Relaxed structures: bilayer ZnIn2S4 (group 160)

The layers stand free in vacuum.

One layer alone (2 In, 4 S and 1 Zn atoms), relaxed in r2SCAN+rVV10:
7
Lattice="3.8709 0 0 -1.9355 3.3523 0 0 0 37.8" pbc="T T F"
S 0 0 20.354
In 0 2.235 21.489
S 0 2.235 23.883
In 0 0 25.493
S 1.935 1.117 26.693
Zn 1.935 1.117 29.552
S 0 0 29.8
